Relaxed structures from a DFT study of an interstitial O2 molecule in amorphous In-Ga-Zn oxide (In:Ga:Zn = 2:1:1)

They can include metastable forms and reference structures, such as a clean host or a free molecule. Learned potentials proposed many of the starting structures, and made any amorphous part.

A periodic cell (Ga18In36O101Zn18, net moment 2 μB), relaxed in r2SCAN:
173
Lattice="13.1901 0 0 0 13.1901 0 0 0 13.1901" pbc="T T T"
O 12.993 12.902 0.04
O 1.963 1.341 0.098
O 6.496 4.073 0.139
In 7.058 2.057 0.198
O 4.386 6.473 0.23
O 11.041 1.793 0.324
O 1.289 10.308 0.316
O 2.849 4.253 0.414
O 10.021 11.447 0.422
Ga 9.34 4.878 0.529
In 5.702 11.55 0.589
O 11.153 4.964 0.688
In 9.815 9.486 0.686
Zn 4.723 4.482 0.811
O 4.747 2.284 1.013
Zn 7.142 7.304 0.983
O 11.837 8.803 1.091
O 4.222 10.109 1.105
Ga 1.96 2.897 1.171
O 8.718 3.205 1.212
O 0.145 3.273 1.174
O 1.992 7.096 1.435
Zn 12.433 1.564 1.643
In 3.889 8.105 1.558
In 0.579 11.816 1.669
O 8.273 5.814 1.834
Zn 9.852 1.819 1.953
O 8.511 8.508 1.956
O 4.463 12.827 2.001
O 7.11 1.089 2.112
O 7.15 11.317 2.113
Ga 5.263 1.234 2.412
O 5.848 7.88 2.479
In 11.998 4.57 2.568
O 9.774 0.06 2.743
In 7.446 4.035 2.71
O 5.479 4.647 2.835
Zn 6.935 9.525 2.821
Ga 8.011 12.782 2.834
O 13.157 0.334 2.9
O 2.467 2.471 2.873
Ga 12.07 9.086 2.945
O 12.296 10.901 2.914
O 11.245 2.693 3.047
O 2.012 11.262 3.003
In 9.121 7.009 3.422
Ga 3.597 12.038 3.413
In 1.694 6.705 3.463
O 3.146 8.266 3.525
O 0.524 4.949 3.673
O 10.803 5.849 3.734
O 0.015 7.962 3.817
In 11.432 12.598 3.931
Zn 1.364 1.302 3.956
In 3.809 3.598 4.004
In 5.296 6.505 3.976
O 10.529 8.584 4.001
O 5.16 1.958 4.052
O 4.722 10.794 4.207
O 8.329 3.005 4.251
O 3.396 5.603 4.307
O 7.573 12.968 4.649
Zn 10.252 2.743 4.746
O 7.432 9.78 4.684
O 2.722 13.175 4.693
O 7.421 6.605 4.759
Zn 1.289 11.601 4.786
Ga 3.729 9.334 4.86
Zn 9.36 9.721 5.073
In 11.871 7.077 5.205
In 6.819 1.954 5.29
O 10.337 11.32 5.294
O 10.706 0.906 5.428
In 6.252 11.443 5.542
O 0.655 2.098 5.55
In 0.339 4.121 5.603
O 4.824 7.912 5.553
O 12.924 12.262 5.641
O 2.347 10.222 5.696
O 3.203 2.965 5.948
O 11.487 3.686 5.955
O 5.995 3.877 6.073
In 6.936 8.399 6.227
In 9.184 12.91 6.229
O 5.273 0.036 6.299
O 0.28 6.087 6.295
Zn 12.425 1.094 6.37
Zn 7.381 5.285 6.412
In 3.341 0.877 6.531
O 10.415 6.46 6.593
O 12.135 8.702 6.785
In 11.905 10.803 6.782
O 8.879 9.06 6.926
O 7.825 1.31 7
O 5.566 9.971 6.984
Ga 4.459 3.715 7.087
O 8.776 4.136 7.054
Ga 10.521 4.716 7.112
O 7.676 11.758 7.209
O 6.526 6.777 7.489
In 4.272 7.195 7.462
Zn 0.529 7.561 7.521
In 2.16 10.491 7.682
Zn 10.259 7.913 7.785
O 2.365 8.229 7.773
O 10.448 11.937 7.926
In 6.369 0.053 8.049
O 3.957 5.214 8.011
O 2.494 12.714 7.966
O 4.551 2.125 8.078
O 12.671 1.085 8.268
O 0.172 10.899 8.398
In 8.256 2.691 8.515
In 8.769 10.454 8.559
O 1.072 3.904 8.735
O 11.227 4.433 8.813
Zn 0.623 12.901 8.833
O 9.981 1.635 8.947
In 5.333 10.055 9.058
O 2.003 3.438 9.344
Zn 7.113 7.256 9.32
O 4.628 8.127 9.289
O 10.585 9.29 9.28
O 9.073 6.992 9.44
Ga 10.133 13.065 9.364
In 11.875 2.532 9.5
O 0.381 7.864 9.531
O 3.116 10.4 9.514
O 7.272 9.31 9.6
O 5.452 12.09 9.574
O 6.733 1.377 9.662
Zn 12.538 9.642 9.693
O 8.057 4.192 9.83
Ga 5.013 2.164 9.866
Zn 4.266 5.282 9.936
O 8.634 12.123 9.874
In 2.562 8.287 10.035
In 3.304 12.422 10.148
In 9.874 5.142 10.323
Ga 10.034 8.091 10.62
O 1.261 12.794 10.65
O 5.125 3.748 10.685
O 5.927 6.386 10.65
O 3.802 1.166 10.766
O 3.122 6.435 10.949
O 11.026 0.181 10.971
O 11.228 6.737 11.011
Ga 13.032 6.744 10.965
In 7.141 12.855 11.122
O 13.146 2.24 11.227
O 10.679 3.293 11.241
In 6.889 4.73 11.425
Zn 7.393 9.37 11.612
O 12.242 10.022 11.598
O 0.444 5.175 11.694
Ga 10.167 1.614 11.939
Ga 4.869 7.419 11.863
O 3.557 8.879 11.859
Ga 0.752 0.764 11.96
O 8.405 1.241 12.015
O 9.214 8.825 12.025
O 8.76 5.498 12.137
O 0.829 7.779 12.144
O 6.82 11.08 12.134
In 11.463 11.832 12.299
O 3.642 11.966 12.285
In 12.352 3.743 12.544
O 5.955 0.349 12.745
O 6.36 8.184 12.703
In 3.921 0.873 12.834
In 2.137 6.049 12.825
Ga 3.043 10.338 12.876
Ga 13.159 9.124 12.976

A periodic cell (Ga18In36O101Zn18, net moment 2 μB), relaxed in HSE06:
173
Lattice="13.1901 0 0 0 13.1901 0 0 0 13.1901" pbc="T T T"
O 13.028 12.877 0.031
O 1.981 1.364 0.074
O 6.478 4.045 0.076
In 7.053 2.054 0.195
O 4.386 6.491 0.233
O 11.019 1.727 0.342
O 1.299 10.305 0.336
O 2.851 4.266 0.413
O 10.043 11.41 0.438
Ga 9.319 4.861 0.524
In 5.708 11.551 0.599
O 11.133 4.936 0.683
In 9.829 9.458 0.674
Zn 4.731 4.48 0.801
O 4.747 2.269 1.012
Zn 7.13 7.308 0.984
O 11.839 8.808 1.103
O 4.237 10.094 1.077
Ga 1.962 2.906 1.159
O 8.688 3.204 1.225
O 0.144 3.276 1.16
O 2.012 7.092 1.436
In 3.887 8.111 1.568
Zn 12.419 1.594 1.673
In 0.579 11.817 1.682
O 8.272 5.803 1.838
O 8.521 8.497 1.946
Zn 9.834 1.806 1.952
O 4.481 12.82 2.023
O 7.122 1.069 2.094
O 7.146 11.314 2.117
Ga 5.284 1.228 2.404
O 5.839 7.88 2.484
In 11.974 4.589 2.558
In 7.459 4.039 2.739
O 9.774 0.048 2.769
O 5.504 4.646 2.834
Zn 6.957 9.519 2.821
Ga 8.014 12.771 2.838
O 13.151 0.337 2.905
O 2.461 2.494 2.865
O 12.31 10.9 2.926
O 11.224 2.719 3.033
Ga 12.067 9.089 2.953
O 2.018 11.299 3.009
In 1.69 6.71 3.446
In 9.118 7.01 3.411
Ga 3.602 12.057 3.433
O 3.13 8.277 3.524
O 0.492 4.979 3.658
O 10.799 5.871 3.726
O 0.008 7.958 3.817
In 11.439 12.588 3.938
Zn 1.372 1.319 3.965
O 5.191 1.971 4.034
In 3.819 3.59 3.991
In 5.299 6.503 3.967
O 10.521 8.584 3.998
O 4.712 10.807 4.232
O 8.317 2.994 4.262
O 3.406 5.598 4.257
O 7.573 12.955 4.65
O 2.731 0.002 4.711
Zn 10.252 2.728 4.745
O 7.418 6.604 4.743
O 7.436 9.773 4.687
Zn 1.3 11.607 4.799
Ga 3.722 9.338 4.857
Zn 9.366 9.721 5.091
In 11.865 7.087 5.205
In 6.815 1.953 5.307
O 10.347 11.32 5.307
O 10.71 0.895 5.431
O 0.626 2.146 5.525
O 4.812 7.908 5.544
In 6.261 11.439 5.54
In 0.289 4.149 5.575
O 12.924 12.257 5.647
O 2.356 10.228 5.714
O 3.233 2.939 5.92
O 11.461 3.702 5.951
O 5.999 3.861 6.093
In 6.931 8.399 6.217
In 9.189 12.904 6.215
O 5.304 0.034 6.32
O 0.262 6.092 6.292
Zn 12.434 1.108 6.37
Zn 7.367 5.282 6.42
In 3.381 0.868 6.544
O 10.441 6.459 6.609
O 12.131 8.723 6.782
In 11.907 10.816 6.796
O 8.865 9.055 6.934
O 7.842 1.302 6.996
O 5.591 9.968 6.974
Ga 4.447 3.714 7.079
O 8.768 4.143 7.075
Ga 10.511 4.718 7.125
O 7.697 11.749 7.191
In 4.266 7.2 7.444
O 6.523 6.791 7.474
Zn 0.523 7.569 7.523
In 2.15 10.499 7.69
Zn 10.248 7.915 7.787
O 2.363 8.232 7.774
O 10.442 11.927 7.941
O 3.954 5.227 7.982
O 2.505 12.713 7.958
In 6.413 0.021 8.056
O 4.514 2.134 8.073
O 12.683 1.108 8.269
O 0.174 10.903 8.401
In 8.269 2.679 8.511
In 8.765 10.448 8.556
O 1.101 3.96 8.782
O 11.206 4.404 8.824
Zn 0.644 12.925 8.826
O 9.977 1.62 8.969
In 5.336 10.053 9.035
Zn 7.1 7.269 9.312
O 4.63 8.132 9.256
O 10.573 9.281 9.292
O 1.988 3.472 9.408
O 9.06 6.973 9.449
Ga 10.11 13.049 9.376
In 11.858 2.516 9.514
O 3.13 10.404 9.495
O 6.729 1.368 9.64
O 0.398 7.872 9.553
O 7.267 9.32 9.599
O 5.456 12.075 9.56
Zn 12.532 9.646 9.708
Ga 5.015 2.158 9.843
O 8.077 4.155 9.843
O 8.588 12.132 9.843
Zn 4.258 5.297 9.918
In 2.582 8.286 10.013
In 3.318 12.416 10.147
In 9.869 5.126 10.332
O 5.135 3.756 10.621
O 5.917 6.391 10.648
Ga 10.021 8.07 10.617
O 1.29 12.825 10.637
O 3.839 1.147 10.765
O 3.116 6.446 10.948
O 10.99 0.15 10.987
O 11.229 6.726 10.985
Ga 13.032 6.75 10.978
In 7.134 12.859 11.131
O 13.117 2.222 11.238
O 10.682 3.282 11.265
In 6.881 4.729 11.39
Zn 7.396 9.387 11.618
O 12.255 10.044 11.615
O 0.442 5.18 11.706
O 3.548 8.883 11.838
Ga 4.867 7.424 11.868
Ga 0.763 0.763 11.962
O 8.394 1.241 12.016
Ga 10.16 1.603 11.95
O 9.218 8.816 12.022
O 8.75 5.478 12.132
O 0.799 7.763 12.184
O 6.828 11.097 12.151
In 11.469 11.84 12.33
O 3.632 11.968 12.283
In 12.36 3.747 12.538
O 6.364 8.18 12.688
O 5.953 0.345 12.753
In 3.927 0.87 12.825
In 2.142 6.058 12.825
Ga 3.044 10.337 12.869
Ga 13.162 9.137 12.988

A periodic cell (Ga18In36O101Zn18, charge -1, net moment 1 μB), relaxed in r2SCAN:
173
Lattice="13.1901 0 0 0 13.1901 0 0 0 13.1901" pbc="T T T"
O 1.974 1.362 0.092
O 12.99 12.94 0.071
In 7.079 2.091 0.197
O 6.487 4.098 0.158
O 11.031 1.829 0.281
O 4.378 6.517 0.267
O 1.292 10.332 0.341
O 2.845 4.282 0.46
O 10.065 11.458 0.508
Ga 9.37 4.91 0.57
In 5.705 11.594 0.569
In 9.818 9.497 0.728
Zn 4.721 4.513 0.838
O 11.177 4.976 0.773
O 4.728 2.313 1.023
Zn 7.134 7.34 1.02
O 11.838 8.806 1.127
O 4.237 10.129 1.117
Ga 1.969 2.897 1.185
O 8.721 3.237 1.231
O 0.153 3.267 1.209
O 1.975 7.087 1.487
Zn 12.424 1.534 1.588
In 3.858 8.134 1.613
In 0.565 11.824 1.694
Zn 9.862 1.83 1.918
O 8.269 5.839 1.864
O 8.5 8.534 1.995
O 4.47 12.858 2.027
O 7.101 1.129 2.114
O 7.135 11.349 2.113
Ga 5.257 1.274 2.424
O 5.828 7.913 2.512
In 7.449 4.045 2.728
In 12.037 4.534 2.663
O 9.743 0.09 2.753
O 5.485 4.673 2.843
Zn 6.914 9.566 2.845
Ga 7.981 12.816 2.849
O 13.123 0.339 2.901
O 2.459 2.463 2.891
Ga 12.064 9.079 2.987
O 12.306 10.894 2.951
O 2.014 11.31 3.024
O 11.232 2.666 3.059
In 1.676 6.679 3.516
In 9.124 7.014 3.457
Ga 3.587 12.104 3.45
O 3.081 8.308 3.556
O 0.53 4.907 3.84
O 10.802 5.844 3.757
O 13.187 7.937 3.854
In 11.404 12.61 3.929
Zn 1.315 1.322 3.967
In 3.787 3.629 4.002
In 5.32 6.518 4.007
O 10.517 8.586 4.03
O 5.156 2.007 4.061
O 4.692 10.828 4.227
O 8.318 3.034 4.287
O 3.414 5.638 4.31
O 2.697 0.029 4.736
O 7.395 9.827 4.71
O 7.513 13.002 4.658
Zn 10.261 2.734 4.768
O 7.413 6.641 4.79
Zn 1.287 11.635 4.811
Ga 3.703 9.363 4.879
Zn 9.328 9.725 5.084
In 11.869 7.031 5.246
In 6.79 2.023 5.334
O 10.298 11.329 5.252
O 10.671 0.897 5.457
O 0.576 1.991 5.586
O 4.807 7.94 5.563
In 6.184 11.496 5.578
O 2.324 10.247 5.724
O 12.892 12.238 5.653
In 0.378 4.048 5.847
O 3.13 3.061 5.939
O 11.457 3.716 5.983
O 5.934 3.954 6.066
In 9.128 12.899 6.207
O 5.185 0.095 6.341
In 6.916 8.455 6.258
Zn 12.393 0.972 6.444
Zn 7.352 5.329 6.449
O 0.24 6.083 6.391
In 3.214 0.983 6.607
O 10.324 6.498 6.578
O 12.1 8.689 6.811
In 11.872 10.779 6.78
O 7.817 1.347 7.022
O 8.851 9.125 6.963
O 5.508 9.997 7.001
Ga 4.396 3.785 7.091
O 8.725 4.16 7.083
Ga 10.469 4.755 7.115
O 7.61 11.794 7.226
O 6.51 6.83 7.519
In 4.257 7.249 7.483
Zn 0.506 7.564 7.578
In 2.128 10.514 7.711
Zn 10.221 7.949 7.795
O 2.346 8.258 7.807
O 10.402 11.917 7.856
O 3.923 5.273 8.043
O 2.437 12.726 7.997
In 6.329 0.117 8.059
O 4.547 2.202 8.077
O 0.618 3.205 8.132
O 1.511 2.246 8.321
O 12.245 0.752 8.402
O 0.142 10.893 8.409
In 8.249 2.719 8.566
In 8.773 10.552 8.604
O 11.197 4.543 8.809
Zn 0.602 12.943 8.871
O 9.98 1.781 9.134
In 5.325 10.102 9.078
Ga 10.392 13.183 9.239
O 4.626 8.17 9.312
O 10.578 9.33 9.304
In 11.997 2.664 9.44
Zn 7.101 7.31 9.351
O 9.059 7.043 9.473
O 3.107 10.433 9.536
O 0.377 7.896 9.578
O 7.27 9.375 9.625
O 5.447 12.132 9.589
O 6.709 1.436 9.675
Zn 12.524 9.673 9.727
O 8.76 12.278 9.83
Ga 4.988 2.225 9.871
O 8.035 4.257 9.852
Zn 4.25 5.325 9.962
In 2.558 8.321 10.062
In 3.3 12.455 10.159
In 9.868 5.184 10.347
Ga 10.032 8.138 10.644
O 5.109 3.797 10.716
O 5.921 6.435 10.687
O 1.26 12.801 10.68
O 3.788 1.204 10.761
O 11.073 0.194 10.988
O 3.12 6.477 10.989
Ga 13.025 6.775 11.006
O 11.221 6.786 11.054
In 7.244 12.916 11.106
O 13.148 2.274 11.236
O 10.732 3.392 11.25
In 6.887 4.779 11.457
Zn 7.392 9.412 11.637
O 12.231 10.053 11.636
O 0.441 5.21 11.737
Ga 10.207 1.676 11.835
Ga 4.863 7.463 11.902
O 3.558 8.921 11.877
Ga 0.742 0.794 11.964
O 8.44 1.313 12.016
O 9.215 8.871 12.055
O 6.881 11.149 12.138
O 8.768 5.53 12.182
O 0.829 7.809 12.186
In 11.439 11.872 12.323
O 3.67 11.994 12.309
In 12.354 3.771 12.585
O 5.979 0.397 12.719
O 6.361 8.23 12.735
In 3.939 0.915 12.824
In 2.13 6.074 12.86
Ga 3.047 10.372 12.904
Ga 13.148 9.153 13.008

A periodic cell (Ga18In36O101Zn18, charge -1, net moment 1 μB), relaxed in HSE06:
173
Lattice="13.1901 0 0 0 13.1901 0 0 0 13.1901" pbc="T T T"
O 1.992 1.382 0.077
O 6.468 4.069 0.103
O 13.022 12.918 0.063
In 7.079 2.087 0.195
O 11.026 1.786 0.304
O 4.373 6.532 0.266
O 1.299 10.331 0.356
O 2.848 4.29 0.452
O 10.076 11.429 0.502
Ga 9.352 4.899 0.566
In 5.706 11.595 0.572
In 9.829 9.479 0.712
Zn 4.727 4.51 0.833
O 11.161 4.955 0.768
O 4.726 2.294 1.028
Zn 7.121 7.345 1.016
O 11.836 8.818 1.136
O 4.248 10.111 1.091
Ga 1.975 2.907 1.181
O 8.695 3.239 1.242
O 0.158 3.28 1.202
O 1.995 7.074 1.494
Zn 12.418 1.577 1.637
In 3.853 8.135 1.621
In 0.566 11.83 1.704
Zn 9.845 1.822 1.919
O 8.267 5.833 1.867
O 8.507 8.526 1.979
O 4.489 12.846 2.044
O 7.117 1.106 2.095
O 7.131 11.344 2.11
Ga 5.282 1.26 2.416
O 5.818 7.908 2.513
In 7.46 4.056 2.75
In 12.014 4.559 2.656
O 9.751 0.077 2.768
O 5.505 4.67 2.842
Zn 6.931 9.559 2.841
Ga 7.99 12.801 2.847
O 13.124 0.342 2.912
O 2.453 2.491 2.892
O 11.216 2.694 3.045
Ga 12.06 9.085 2.993
O 12.317 10.897 2.958
O 2.018 11.333 3.023
In 9.117 7.023 3.445
In 1.67 6.678 3.507
Ga 3.594 12.105 3.458
O 3.077 8.303 3.561
O 10.793 5.873 3.745
O 0.488 4.941 3.837
O 13.179 7.938 3.853
In 11.413 12.602 3.936
Zn 1.325 1.345 3.991
O 5.193 2.007 4.046
In 3.807 3.612 4.004
In 5.311 6.517 3.997
O 10.507 8.592 4.022
O 4.687 10.831 4.247
O 8.309 3.027 4.289
O 3.419 5.621 4.275
O 2.709 0.033 4.742
O 7.403 9.811 4.708
O 7.529 12.979 4.655
Zn 10.261 2.722 4.765
O 7.404 6.641 4.773
Zn 1.298 11.635 4.816
Ga 3.7 9.361 4.881
Zn 9.338 9.728 5.103
In 11.859 7.046 5.243
In 6.795 2.029 5.347
O 10.314 11.329 5.268
O 10.678 0.887 5.455
O 0.537 2.049 5.572
O 4.794 7.93 5.563
In 6.208 11.483 5.57
O 2.337 10.252 5.74
O 12.898 12.235 5.659
In 0.301 4.081 5.84
O 3.179 2.992 5.921
O 11.408 3.744 5.978
O 5.926 3.938 6.074
In 6.913 8.45 6.248
In 9.138 12.897 6.196
O 5.235 0.071 6.352
Zn 12.404 0.979 6.449
O 0.215 6.101 6.386
Zn 7.323 5.326 6.451
In 3.294 0.938 6.6
O 10.335 6.506 6.585
O 12.094 8.713 6.81
In 11.879 10.795 6.794
O 7.83 1.343 7.017
O 8.836 9.123 6.97
O 5.54 9.993 6.986
Ga 4.385 3.762 7.094
O 8.697 4.168 7.102
Ga 10.435 4.768 7.128
O 7.639 11.787 7.21
O 6.503 6.841 7.506
In 4.251 7.24 7.473
Zn 0.498 7.575 7.583
In 2.121 10.52 7.715
Zn 10.212 7.956 7.796
O 2.345 8.258 7.808
O 10.409 11.915 7.873
O 3.922 5.269 8.018
O 2.445 12.739 7.986
In 6.379 0.087 8.067
O 4.55 2.182 8.072
O 0.541 3.298 8.147
O 12.268 0.766 8.408
O 1.514 2.458 8.373
O 0.149 10.89 8.414
In 8.264 2.709 8.566
In 8.773 10.548 8.601
O 11.148 4.521 8.819
Zn 0.614 12.944 8.879
In 5.329 10.099 9.049
O 9.987 1.77 9.125
Zn 7.084 7.32 9.345
O 4.627 8.175 9.281
O 10.566 9.321 9.316
Ga 10.374 13.176 9.253
In 11.986 2.661 9.446
O 9.041 7.026 9.483
O 3.119 10.438 9.514
O 0.393 7.901 9.601
O 7.265 9.387 9.622
O 5.445 12.116 9.564
O 6.719 1.419 9.664
Zn 12.518 9.669 9.74
O 8.727 12.283 9.806
Ga 5 2.208 9.856
O 8.048 4.217 9.873
Zn 4.218 5.319 9.952
In 2.576 8.319 10.039
In 3.318 12.449 10.159
In 9.856 5.17 10.362
Ga 10.017 8.117 10.642
O 5.113 3.795 10.66
O 5.901 6.434 10.681
O 1.292 12.826 10.676
O 3.824 1.184 10.764
O 11.042 0.17 11
O 3.104 6.483 10.986
O 11.22 6.777 11.031
Ga 13.024 6.777 11.021
In 7.256 12.92 11.123
O 13.121 2.257 11.247
O 10.733 3.381 11.272
In 6.87 4.779 11.428
Zn 7.394 9.428 11.639
O 12.246 10.074 11.65
O 0.439 5.211 11.748
Ga 10.214 1.666 11.857
Ga 4.857 7.466 11.903
O 3.546 8.924 11.854
Ga 0.756 0.798 11.969
O 8.444 1.308 12.029
O 9.216 8.861 12.053
O 6.884 11.165 12.149
O 8.752 5.514 12.181
O 0.797 7.79 12.229
In 11.453 11.88 12.347
O 3.67 11.992 12.31
In 12.362 3.771 12.584
O 5.98 0.397 12.724
O 6.363 8.224 12.714
In 3.946 0.912 12.818
In 2.13 6.077 12.862
Ga 3.047 10.369 12.896
Ga 13.15 9.164 13.018

A periodic cell (Ga18In36O101Zn18, charge -2), relaxed in r2SCAN:
173
Lattice="13.1901 0 0 0 13.1901 0 0 0 13.1901" pbc="T T T"
O 1.98 1.365 0.068
O 13.008 12.925 0.063
O 11.034 1.818 0.212
In 7.099 2.086 0.182
O 6.492 4.09 0.16
O 4.385 6.517 0.285
O 1.3 10.317 0.355
O 2.85 4.284 0.459
O 10.085 11.433 0.539
Ga 9.382 4.905 0.583
In 5.707 11.6 0.577
In 9.828 9.471 0.734
Zn 4.728 4.511 0.843
O 11.188 4.963 0.801
O 4.727 2.313 1.002
Zn 7.131 7.324 1.032
O 11.844 8.784 1.142
O 4.248 10.124 1.122
Ga 1.976 2.89 1.168
O 0.159 3.246 1.209
O 8.724 3.229 1.23
Zn 12.418 1.504 1.532
O 1.976 7.083 1.498
In 3.855 8.133 1.634
In 0.567 11.807 1.701
Zn 9.879 1.805 1.853
O 8.266 5.823 1.88
O 8.496 8.522 1.998
O 4.472 12.864 2.045
O 7.098 1.133 2.106
O 7.136 11.353 2.118
Ga 5.254 1.289 2.412
O 5.827 7.917 2.523
O 9.742 0.087 2.739
In 7.451 4.012 2.739
In 12.056 4.501 2.696
O 5.493 4.676 2.833
Zn 6.921 9.568 2.85
O 13.11 0.325 2.866
O 2.486 2.45 2.865
Ga 7.979 12.824 2.854
O 11.21 2.643 3.03
Ga 12.057 9.07 3.006
O 12.305 10.882 2.956
O 2.022 11.34 3.043
In 1.668 6.675 3.527
In 9.126 7.001 3.467
Ga 3.585 12.145 3.487
O 3.049 8.335 3.561
O 10.806 5.837 3.748
Zn 1.316 1.315 3.915
O 0.529 4.909 3.884
O 13.18 7.93 3.874
In 11.405 12.614 3.929
O 5.16 2.038 4.04
In 3.775 3.641 3.997
In 5.341 6.508 4.013
O 10.503 8.581 4.027
O 4.68 10.848 4.245
O 8.294 3.017 4.316
O 3.425 5.657 4.288
Zn 10.255 2.712 4.749
O 7.388 9.84 4.715
O 7.509 13.002 4.661
O 2.688 0.06 4.77
O 7.414 6.645 4.8
Zn 1.299 11.65 4.839
Ga 3.688 9.378 4.887
Zn 9.326 9.723 5.087
O 10.296 11.325 5.243
In 11.87 6.989 5.254
O 0.471 1.996 5.442
In 6.752 2.008 5.369
O 10.66 0.888 5.455
O 4.803 7.949 5.555
In 6.166 11.52 5.592
O 12.885 12.236 5.647
O 2.321 10.254 5.751
O 3.093 3.126 5.933
O 11.419 3.741 5.95
In 0.379 4.002 5.951
O 5.908 3.982 6.04
In 9.123 12.889 6.209
O 5.187 0.172 6.322
In 6.911 8.467 6.26
Zn 12.407 0.975 6.439
O 0.216 6.065 6.433
Zn 7.339 5.329 6.461
O 10.274 6.5 6.556
In 3.11 1.063 6.676
O 12.066 8.662 6.799
In 11.879 10.775 6.791
O 7.835 1.347 7.042
O 8.841 9.135 6.969
O 5.499 10.002 7.004
Ga 4.38 3.819 7.082
O 8.697 4.156 7.117
Ga 10.439 4.759 7.097
O 7.59 11.802 7.235
O 6.507 6.84 7.519
In 4.247 7.269 7.477
Zn 0.49 7.567 7.59
In 2.096 10.526 7.745
Zn 10.232 7.962 7.775
O 2.338 8.252 7.814
O 10.382 11.906 7.843
O 0.624 3.107 8.036
O 3.928 5.299 8.049
O 2.538 12.663 8.023
In 6.304 0.135 8.058
O 1.525 1.926 8.134
O 4.579 2.246 8.066
O 12.17 0.728 8.385
O 0.121 10.819 8.386
In 8.272 2.699 8.602
In 8.771 10.562 8.613
Zn 0.776 0.161 8.83
O 11.191 4.556 8.783
In 5.32 10.099 9.081
Ga 10.456 13.181 9.227
O 9.98 1.789 9.298
O 4.632 8.163 9.314
O 10.574 9.329 9.307
In 12.092 2.711 9.356
Zn 7.098 7.316 9.351
O 9.055 7.038 9.477
O 0.381 7.883 9.592
O 7.268 9.376 9.633
O 3.11 10.404 9.566
O 5.463 12.125 9.596
O 6.706 1.438 9.681
Zn 12.527 9.683 9.741
O 8.79 12.276 9.842
Ga 4.988 2.245 9.864
O 8.04 4.25 9.874
Zn 4.257 5.332 9.963
In 2.559 8.311 10.066
In 3.31 12.435 10.161
In 9.874 5.186 10.347
Ga 10.032 8.137 10.64
O 1.273 12.845 10.638
O 3.813 1.192 10.747
O 5.109 3.805 10.73
O 5.926 6.44 10.697
O 11.112 0.159 10.986
O 3.129 6.475 11.003
Ga 13.026 6.769 11.015
O 11.223 6.789 11.06
In 7.261 12.911 11.101
O 13.146 2.274 11.213
O 10.757 3.445 11.25
In 6.895 4.789 11.47
Zn 7.393 9.41 11.645
Ga 10.222 1.695 11.717
O 12.228 10.039 11.655
O 0.444 5.208 11.753
Ga 0.736 0.793 11.949
Ga 4.866 7.46 11.918
O 3.559 8.909 11.894
O 8.461 1.307 12.008
O 9.218 8.87 12.056
O 6.887 11.149 12.148
O 8.774 5.541 12.201
O 0.831 7.802 12.198
In 11.432 11.865 12.335
O 3.67 11.989 12.316
In 12.352 3.763 12.59
O 5.989 0.391 12.719
O 6.369 8.224 12.745
In 3.946 0.917 12.805
In 2.131 6.075 12.868
Ga 3.055 10.364 12.913
Ga 13.149 9.142 13.022
